Relaxed structures from a DFT study of MoCl5 adsorbed on bare MgO(100)

They can include metastable forms and reference structures, such as a clean host or a free molecule. Learned potentials proposed many of the starting structures, and made any amorphous part.

A slab (Cl5Mg48MoO48, net moment 1 μB), relaxed in r2SCAN+rVV10 with the first 32 atoms held:
102
Lattice="11.8655 0 0 0 11.8655 0 0 0 25" pbc="T T F"
O 1.464 1.476 5
O 4.431 1.476 5
O 7.397 1.476 5
O 10.364 1.476 5
Mg 2.948 2.96 5.04
Mg 5.915 2.96 5.04
Mg 8.881 2.96 5.04
Mg 11.847 2.96 5.04
O 1.464 4.442 5
O 4.431 4.442 5
O 7.397 4.442 5
O 10.364 4.442 5
Mg 2.948 5.926 5.04
Mg 5.915 5.926 5.04
Mg 8.881 5.926 5.04
Mg 11.847 5.926 5.04
O 1.464 7.408 5
O 4.431 7.408 5
O 7.397 7.408 5
O 10.364 7.408 5
Mg 2.948 8.892 5.04
Mg 5.915 8.892 5.04
Mg 8.881 8.892 5.04
Mg 11.847 8.892 5.04
O 1.464 10.375 5
O 4.431 10.375 5
O 7.397 10.375 5
O 10.364 10.375 5
Mg 2.948 11.859 5.04
Mg 5.915 11.859 5.04
Mg 8.881 11.859 5.04
Mg 11.847 11.859 5.04
Mg 10.364 1.476 7.014
Mg 1.457 1.476 7.147
Mg 4.431 1.476 7.114
Mg 7.405 1.476 7.147
O 2.945 2.959 7.115
O 5.917 2.959 7.115
Mg 4.431 4.446 7.117
Mg 10.364 4.435 7.148
Mg 1.473 4.451 7.119
Mg 7.389 4.451 7.119
O 2.952 5.93 7.107
O 5.91 5.93 7.107
O 8.881 5.923 7.115
O 11.847 5.923 7.115
Mg 1.468 7.409 7.118
Mg 4.431 7.409 7.109
Mg 7.394 7.409 7.118
Mg 10.364 7.409 7.114
O 2.952 8.887 7.107
O 5.91 8.887 7.107
O 8.881 8.895 7.115
O 11.847 8.895 7.115
Mg 1.473 10.367 7.118
Mg 4.431 10.372 7.117
Mg 7.389 10.367 7.118
Mg 10.364 10.383 7.147
O 2.945 11.858 7.115
O 5.917 11.858 7.115
O 8.909 0.022 7.171
O 11.818 0.022 7.171
O 8.909 2.931 7.171
O 11.818 2.931 7.171
O 1.449 1.476 9.213
O 4.431 1.476 9.229
O 7.413 1.476 9.213
Mg 2.966 2.965 9.205
Mg 5.896 2.965 9.205
O 4.431 4.443 9.228
O 10.364 4.427 9.213
O 1.505 4.483 9.197
O 7.357 4.483 9.197
Mg 2.957 5.935 9.197
Mg 5.905 5.935 9.197
Mg 8.875 5.944 9.205
Mg 11.853 5.944 9.205
O 1.465 7.409 9.228
O 4.431 7.409 9.227
O 7.397 7.409 9.228
O 10.364 7.409 9.229
Mg 2.957 8.883 9.197
Mg 5.905 8.883 9.197
Mg 8.875 8.874 9.205
Mg 11.853 8.874 9.205
O 1.505 10.335 9.197
O 7.357 10.335 9.197
O 4.431 10.375 9.228
O 10.364 10.391 9.213
Mg 2.966 11.853 9.205
Mg 5.896 11.853 9.205
Mg 0.1 3.078 9.326
Mg 8.763 3.077 9.326
Mg 0.1 11.74 9.326
Mg 8.762 11.74 9.326
O 10.363 1.476 9.986
Mo 10.363 1.476 11.844
Cl 0.187 3.163 11.882
Cl 8.675 3.164 11.881
Cl 0.185 11.653 11.882
Cl 8.676 11.653 11.881
Cl 10.363 1.477 14.138

A slab (Cl5Mg48MoO48, net moment 1 μB), relaxed in r2SCAN+rVV10 with the first 32 atoms held:
102
Lattice="11.8655 0 0 0 11.8655 0 0 0 25" pbc="T T F"
O 1.464 1.476 5
O 4.431 1.476 5
O 7.397 1.476 5
O 10.364 1.476 5
Mg 2.948 2.96 5.04
Mg 5.915 2.96 5.04
Mg 8.881 2.96 5.04
Mg 11.847 2.96 5.04
O 1.464 4.442 5
O 4.431 4.442 5
O 7.397 4.442 5
O 10.364 4.442 5
Mg 2.948 5.926 5.04
Mg 5.915 5.926 5.04
Mg 8.881 5.926 5.04
Mg 11.847 5.926 5.04
O 1.464 7.408 5
O 4.431 7.408 5
O 7.397 7.408 5
O 10.364 7.408 5
Mg 2.948 8.892 5.04
Mg 5.915 8.892 5.04
Mg 8.881 8.892 5.04
Mg 11.847 8.892 5.04
O 1.464 10.375 5
O 4.431 10.375 5
O 7.397 10.375 5
O 10.364 10.375 5
Mg 2.948 11.859 5.04
Mg 5.915 11.859 5.04
Mg 8.881 11.859 5.04
Mg 11.847 11.859 5.04
Mg 1.465 1.476 7.014
Mg 4.423 1.476 7.147
Mg 7.397 1.476 7.114
Mg 10.372 1.476 7.147
O 5.911 2.959 7.115
O 8.884 2.959 7.115
Mg 1.465 4.435 7.147
Mg 7.397 4.446 7.118
Mg 4.439 4.451 7.118
Mg 10.356 4.451 7.119
O 2.948 5.923 7.115
O 5.919 5.93 7.107
O 8.876 5.93 7.107
O 11.847 5.923 7.115
Mg 1.465 7.409 7.114
Mg 4.435 7.409 7.117
Mg 7.397 7.409 7.109
Mg 10.361 7.409 7.118
O 2.948 8.895 7.115
O 5.919 8.887 7.107
O 8.876 8.887 7.107
O 11.847 8.895 7.115
Mg 1.465 10.383 7.147
Mg 4.439 10.367 7.118
Mg 7.397 10.372 7.117
Mg 10.356 10.367 7.118
O 5.911 11.858 7.115
O 8.884 11.858 7.115
O 0.01 0.022 7.171
O 2.919 0.022 7.171
O 0.01 2.931 7.171
O 2.919 2.931 7.171
O 4.415 1.477 9.213
O 7.398 1.476 9.229
O 10.38 1.476 9.213
Mg 5.932 2.965 9.205
Mg 8.862 2.965 9.205
O 1.464 4.427 9.213
O 7.397 4.443 9.228
O 4.471 4.483 9.197
O 10.323 4.483 9.197
Mg 2.954 5.944 9.205
Mg 5.923 5.935 9.197
Mg 8.871 5.935 9.197
Mg 11.842 5.944 9.205
O 1.465 7.409 9.229
O 4.432 7.409 9.228
O 7.397 7.409 9.227
O 10.363 7.409 9.228
Mg 2.954 8.874 9.205
Mg 5.923 8.883 9.197
Mg 8.872 8.883 9.197
Mg 11.842 8.874 9.205
O 4.472 10.335 9.197
O 10.323 10.335 9.197
O 1.465 10.391 9.213
O 7.398 10.375 9.228
Mg 5.933 11.853 9.205
Mg 8.862 11.853 9.205
Mg 3.066 3.078 9.326
Mg 11.729 3.078 9.325
Mg 3.066 11.741 9.325
Mg 11.729 11.74 9.325
O 1.464 1.477 9.985
Mo 1.464 1.477 11.844
Cl 3.144 3.172 11.882
Cl 11.636 3.16 11.882
Cl 11.649 11.646 11.88
Cl 3.161 11.664 11.88
Cl 1.465 1.477 14.137
